Relaxed structures: Imma BaAg2(011) on P21/m Pt6Si5(001)

3 cells of BaAg2(011) on 4 of Pt6Si5(001), with [11-1] along [100]; the film is strained by +3.6% and −2.3% in the plane and −0.8% along its normal. The learned potential PET-MAD placed the film on the substrate, for up to three pairs of terminations. DFT then relaxed up to 6 Å on each side of the interface, with the rest of the substrate held and the rest of the film rigid, and the same atoms of each slab alone.

The interface (24 Ag, 12 Ba, 48 Pt and 40 Si atoms), relaxed in r2SCAN+rVV10:
124
Lattice="0 6.1741 0 -14.0724 0 0 0 0 38.4" pbc="T T F"
Pt -11.43 4.612 6.665
Pt -7.912 4.612 6.665
Pt -4.394 4.612 6.665
Pt -0.876 4.612 6.665
Si -11.429 0.788 6.787
Si -7.911 0.788 6.787
Si -4.393 0.788 6.787
Si -0.875 0.788 6.787
Pt -13.19 2.346 6.83
Pt -9.671 2.346 6.83
Pt -6.153 2.346 6.83
Pt -2.635 2.346 6.83
Si -13.19 4.36 8.203
Si -9.672 4.36 8.203
Si -6.154 4.36 8.203
Si -2.636 4.36 8.203
Si -13.193 1.571 9.038
Si -9.675 1.571 9.038
Si -6.157 1.571 9.038
Si -2.639 1.571 9.038
Pt -11.436 5.979 9.128
Pt -7.918 5.979 9.128
Pt -4.4 5.979 9.128
Pt -0.882 5.979 9.128
Pt -13.194 4.264 10.637
Pt -9.675 4.264 10.637
Pt -6.157 4.264 10.637
Pt -2.639 4.264 10.637
Pt -11.436 1.985 10.711
Pt -7.918 1.985 10.711
Pt -4.399 1.985 10.711
Pt -0.881 1.985 10.711
Si -11.434 5.726 11.559
Si -7.916 5.726 11.559
Si -4.398 5.726 11.559
Si -0.879 5.726 11.559
Si -13.193 2.625 12.417
Si -9.675 2.625 12.417
Si -6.157 2.625 12.417
Si -2.639 2.625 12.417
Pt -11.434 1.218 13.431
Pt -7.916 1.218 13.431
Pt -4.398 1.218 13.431
Pt -0.879 1.218 13.431
Pt -13.193 4.956 13.382
Pt -9.675 4.956 13.382
Pt -6.157 4.956 13.382
Pt -2.639 4.956 13.382
Si -11.434 3.55 14.396
Si -7.916 3.55 14.396
Si -4.398 3.55 14.396
Si -0.879 3.55 14.396
Si -13.193 0.448 15.254
Si -9.675 0.448 15.254
Si -6.157 0.448 15.254
Si -2.639 0.448 15.254
Pt -11.434 1.87 16.143
Pt -4.396 1.868 16.138
Pt -13.129 4.211 16.096
Pt -9.752 4.227 16.106
Pt -6.067 4.199 16.102
Pt -2.702 4.228 16.113
Pt -7.916 1.958 16.184
Pt -0.885 1.957 16.203
Pt -13.277 0.211 17.709
Pt -9.601 0.243 17.713
Pt -6.25 0.199 17.702
Pt -2.571 0.236 17.731
Si -7.91 4.418 17.678
Si -0.87 4.44 17.73
Si -11.45 4.708 17.78
Si -4.397 4.732 17.795
Si -11.407 1.829 18.501
Si -4.429 1.87 18.482
Si -7.909 1.829 18.659
Si -0.886 1.836 18.702
Si -9.657 5.336 19.898
Pt -11.425 3.792 19.954
Pt -7.936 3.796 20.026
Pt -4.348 3.811 19.975
Si -13.184 5.337 20.015
Si -6.136 5.338 19.981
Si -2.634 5.381 20.017
Pt -13.081 1.496 20.142
Pt -6.056 1.532 20.14
Pt -0.878 3.828 20.087
Pt -9.743 1.496 20.205
Pt -2.786 1.549 20.175
Ag -7.712 0.125 21.89
Ag -4.535 0.274 22.214
Ag -2.708 3.504 22.315
Ag -12.001 2.437 22.397
Ba -1.012 0.564 22.602
Ag -9.236 2.359 22.727
Ba -6.033 3.394 22.812
Ba -10.934 5.51 22.841
Ag -0.174 3.614 23.512
Ag -3.726 1.719 24.601
Ag -8.621 3.767 24.984
Ag -13.29 5.677 25.177
Ba -7.162 0.549 25.538
Ba -2.616 4.752 25.773
Ag -1.067 1.693 25.901
Ba -11.81 2.561 25.865
Ag -5.834 3.547 26.124
Ag -10.484 5.612 26.146
Ba -3.817 1.809 28.332
Ba -8.508 3.868 28.332
Ba -13.199 5.926 28.332
Ag -9.91 0.8 28.49
Ag -0.529 2.858 28.49
Ag -5.22 4.916 28.49
Ag -7.145 0.706 29.425
Ag -11.836 2.764 29.425
Ag -2.454 4.822 29.425
Ag -1.405 0.932 30.724
Ag -6.096 2.99 30.724
Ag -10.787 5.048 30.724
Ag -12.716 0.839 31.35
Ag -3.334 2.897 31.35
Ag -8.025 4.955 31.35
Ba -9.443 1.862 31.778
Ba -0.061 3.92 31.778
Ba -4.752 5.978 31.778

The strained slab of Imma BaAg2(011) alone (24 Ag and 12 Ba atoms), relaxed in r2SCAN+rVV10:
36
Lattice="0 6.1741 0 -14.0724 0 0 0 0 22.4" pbc="T T F"
Ba -1.496 0.641 6.604
Ba -6.187 2.699 6.604
Ba -10.877 4.757 6.604
Ag -12.291 1.67 7.03
Ag -2.909 3.728 7.03
Ag -7.6 5.786 7.03
Ag -9.531 1.574 7.654
Ag -0.149 3.632 7.654
Ag -4.84 5.691 7.654
Ag -3.791 1.8 8.948
Ag -8.482 3.858 8.948
Ag -13.173 5.917 8.948
Ag -1.025 1.711 9.905
Ag -5.715 3.769 9.905
Ag -10.406 5.827 9.905
Ba -7.127 0.69 10.05
Ba -11.818 2.748 10.05
Ba -2.437 4.806 10.05
Ba -3.788 1.844 12.35
Ba -8.479 3.902 12.35
Ba -13.169 5.96 12.35
Ag -9.881 0.834 12.508
Ag -0.499 2.892 12.508
Ag -5.19 4.95 12.508
Ag -7.116 0.741 13.443
Ag -11.807 2.799 13.443
Ag -2.425 4.857 13.443
Ag -1.375 0.967 14.742
Ag -6.066 3.025 14.742
Ag -10.757 5.083 14.742
Ag -12.687 0.873 15.368
Ag -3.305 2.931 15.368
Ag -7.996 4.989 15.368
Ba -9.414 1.897 15.796
Ba -0.032 3.955 15.796
Ba -4.723 6.013 15.796

The interface (24 Ag, 12 Ba, 48 Pt and 40 Si atoms), relaxed in r2SCAN+rVV10:
124
Lattice="0 6.1741 0 -14.0724 0 0 0 0 40.32" pbc="T T F"
Si -13.189 3.258 7.439
Si -9.671 3.258 7.439
Si -6.152 3.258 7.439
Si -2.634 3.258 7.439
Si -13.189 0.713 8.009
Si -9.671 0.713 8.009
Si -6.153 0.713 8.009
Si -2.635 0.713 8.009
Pt -11.429 4.916 8.023
Pt -7.911 4.916 8.023
Pt -4.393 4.916 8.023
Pt -0.875 4.916 8.023
Pt -11.436 0.927 9.733
Pt -7.918 0.927 9.733
Pt -4.4 0.927 9.733
Pt -0.882 0.927 9.733
Pt -13.191 3.326 9.809
Pt -9.673 3.326 9.809
Pt -6.155 3.326 9.809
Pt -2.637 3.326 9.809
Si -11.431 4.798 10.572
Si -7.913 4.798 10.572
Si -4.395 4.798 10.572
Si -0.877 4.798 10.572
Si -13.191 1.645 11.47
Si -9.673 1.645 11.47
Si -6.155 1.645 11.47
Si -2.637 1.645 11.47
Pt -11.434 0.27 12.508
Pt -7.916 0.27 12.508
Pt -4.398 0.27 12.508
Pt -0.879 0.27 12.508
Pt -13.193 4.007 12.459
Pt -9.675 4.007 12.459
Pt -6.157 4.007 12.459
Pt -2.639 4.007 12.459
Si -11.434 2.601 13.473
Si -7.916 2.601 13.473
Si -4.398 2.601 13.473
Si -0.879 2.601 13.473
Si -13.193 5.674 14.331
Si -9.675 5.674 14.331
Si -6.157 5.674 14.331
Si -2.639 5.674 14.331
Pt -11.434 0.954 15.235
Pt -7.916 0.954 15.235
Pt -4.398 0.954 15.235
Pt -0.879 0.954 15.235
Pt -13.193 3.282 15.161
Pt -9.675 3.282 15.161
Pt -6.157 3.282 15.161
Pt -2.639 3.282 15.161
Si -11.437 3.572 16.794
Si -7.916 3.575 16.792
Si -4.366 3.607 16.836
Si -0.905 3.568 16.845
Pt -13.204 5.426 16.829
Pt -9.674 5.43 16.817
Pt -6.16 5.426 16.811
Pt -2.626 5.455 16.785
Si -11.439 0.816 17.622
Si -7.913 0.826 17.621
Si -4.346 0.813 17.633
Si -0.917 0.809 17.666
Pt -11.425 2.739 18.974
Pt -7.905 2.75 18.988
Pt -4.368 2.742 19.025
Pt -0.912 2.738 19.058
Si -6.15 4.292 19.135
Si -13.194 4.268 19.162
Si -9.648 4.29 19.234
Pt -13.203 0.445 19.32
Pt -9.658 0.452 19.315
Pt -6.131 0.467 19.27
Pt -2.66 0.385 19.381
Si -2.66 4.251 19.626
Pt -11.434 4.918 20.82
Pt -7.856 4.947 20.891
Pt -4.589 4.908 20.988
Pt -0.746 4.876 20.991
Si -11.368 1.035 21.245
Si -7.958 1.108 21.202
Si -4.452 1.085 21.22
Si -0.794 1.028 21.27
Pt -13.09 2.598 21.3
Pt -6.207 2.634 21.267
Pt -9.709 2.689 21.322
Pt -2.592 2.542 21.509
Ag -9.511 6.12 22.977
Ag -6.421 0.044 23.146
Ag -4.64 2.544 23.51
Ba -2.834 5.607 23.542
Ag -0.409 2.173 23.581
Ag -11.46 1.959 23.673
Ba -12.823 5.067 23.714
Ba -7.957 3.187 23.927
Ag -2.498 2.632 25.133
Ag -5.74 1.087 25.73
Ag -10.642 3.092 26.042
Ag -1.183 4.88 26.256
Ba -9.242 6.119 26.634
Ba -13.795 1.823 26.95
Ba -4.725 4.083 27.038
Ag -3.128 0.844 27.124
Ag -7.907 2.886 27.233
Ag -12.519 4.902 27.204
Ba -5.88 1.103 29.45
Ba -10.571 3.16 29.45
Ba -1.189 5.219 29.45
Ag -11.973 0.093 29.608
Ag -2.592 2.151 29.608
Ag -7.282 4.209 29.608
Ag -13.899 2.057 30.544
Ag -4.517 4.115 30.544
Ag -9.208 6.173 30.544
Ag -3.468 0.225 31.842
Ag -8.159 2.283 31.842
Ag -12.849 4.341 31.842
Ag -0.706 0.132 32.468
Ag -5.397 2.19 32.468
Ag -10.088 4.248 32.468
Ba -11.506 1.155 32.896
Ba -2.124 3.213 32.896
Ba -6.815 5.271 32.896

The interface (24 Ag, 12 Ba, 48 Pt and 40 Si atoms), relaxed in r2SCAN+rVV10:
124
Lattice="0 6.1741 0 -14.0724 0 0 0 0 38.4" pbc="T T F"
Si -13.183 4.181 6.647
Si -9.665 4.181 6.647
Si -6.147 4.181 6.647
Si -2.629 4.181 6.647
Pt -11.425 2.641 6.657
Pt -7.907 2.641 6.657
Pt -4.389 2.641 6.657
Pt -0.871 2.641 6.657
Pt -13.187 0.325 7.083
Pt -9.669 0.325 7.083
Pt -6.151 0.325 7.083
Pt -2.633 0.325 7.083
Pt -11.433 4.784 8.607
Pt -7.915 4.784 8.607
Pt -4.397 4.784 8.607
Pt -0.879 4.784 8.607
Si -11.428 0.949 8.654
Si -7.91 0.949 8.654
Si -4.391 0.949 8.654
Si -0.873 0.949 8.654
Pt -13.189 2.506 8.954
Pt -9.671 2.506 8.954
Pt -6.152 2.506 8.954
Pt -2.634 2.506 8.954
Si -13.192 4.447 10.309
Si -9.674 4.447 10.309
Si -6.156 4.447 10.309
Si -2.638 4.447 10.309
Pt -11.435 5.998 11.114
Pt -7.917 5.998 11.114
Pt -4.399 5.998 11.114
Pt -0.881 5.998 11.114
Si -13.193 1.69 11.151
Si -9.675 1.69 11.151
Si -6.157 1.69 11.151
Si -2.639 1.69 11.151
Pt -13.193 4.272 12.708
Pt -9.675 4.272 12.708
Pt -6.157 4.272 12.708
Pt -2.639 4.272 12.708
Pt -11.434 1.943 12.783
Pt -7.916 1.943 12.783
Pt -4.398 1.943 12.783
Pt -0.879 1.943 12.783
Si -11.434 5.726 13.612
Si -7.916 5.726 13.612
Si -4.398 5.726 13.612
Si -0.879 5.726 13.612
Si -13.193 2.625 14.47
Si -9.675 2.625 14.47
Si -6.157 2.625 14.47
Si -2.639 2.625 14.47
Pt -7.903 1.192 15.396
Pt -13.202 4.939 15.432
Pt -9.733 4.959 15.449
Pt -6.109 4.962 15.425
Pt -11.448 1.213 15.463
Pt -4.387 1.211 15.476
Pt -0.878 1.201 15.482
Pt -2.68 4.939 15.573
Si -7.915 3.585 16.349
Si -0.933 3.487 16.488
Si -11.439 3.595 16.502
Si -4.422 3.586 16.496
Si -13.177 0.44 17.314
Si -6.126 0.427 17.289
Si -9.648 0.399 17.361
Si -2.627 0.396 17.506
Pt -7.885 1.857 18.004
Pt -11.354 1.915 18.135
Pt -13.344 4.236 18.104
Pt -4.428 1.965 18.156
Pt -9.395 4.293 18.202
Pt -6.371 4.302 18.188
Pt -0.862 1.77 18.256
Pt -2.28 4.27 18.457
Si -11.392 4.139 19.554
Si -4.444 4.311 19.585
Pt -12.964 0.261 19.794
Pt -6.162 0.326 19.851
Pt -3.2 0.256 20.06
Si -0.482 4.363 20.123
Si -7.974 4.917 20.051
Pt -10.121 0.072 20.152
Si -8.248 1.642 20.263
Si -1.024 0.759 20.702
Si -11.478 1.985 20.736
Si -4.779 2.053 20.652
Ag -8.723 3.544 22.001
Ag -13.558 2.026 22.206
Ba -2.557 3.555 22.361
Ag -5.837 3.911 22.438
Ag -4.345 0.322 22.636
Ba -12.164 5.102 22.694
Ba -7.626 0.542 23.011
Ag -10.83 2.177 23.247
Ag -1.577 0.556 23.465
Ag -5.206 2.251 24.737
Ag -0.671 4.543 25.047
Ag -10.094 0.391 25.197
Ba -13.343 1.513 25.82
Ag -2.529 2.346 25.83
Ba -8.581 3.563 25.751
Ba -4.034 5.437 25.878
Ag -11.979 4.599 26.107
Ag -7.253 0.583 26.224
Ba -9.992 0.223 28.376
Ba -5.301 2.281 28.376
Ba -0.61 4.339 28.376
Ag -2.013 1.233 28.534
Ag -11.394 3.291 28.534
Ag -6.703 5.349 28.534
Ag -13.32 1.326 29.47
Ag -8.629 3.384 29.47
Ag -3.938 5.442 29.47
Ag -7.579 1.1 30.768
Ag -2.889 3.158 30.768
Ag -12.27 5.216 30.768
Ag -4.818 1.194 31.394
Ag -0.127 3.252 31.394
Ag -9.509 5.31 31.394
Ba -1.545 0.17 31.822
Ba -10.927 2.228 31.822
Ba -6.236 4.286 31.822
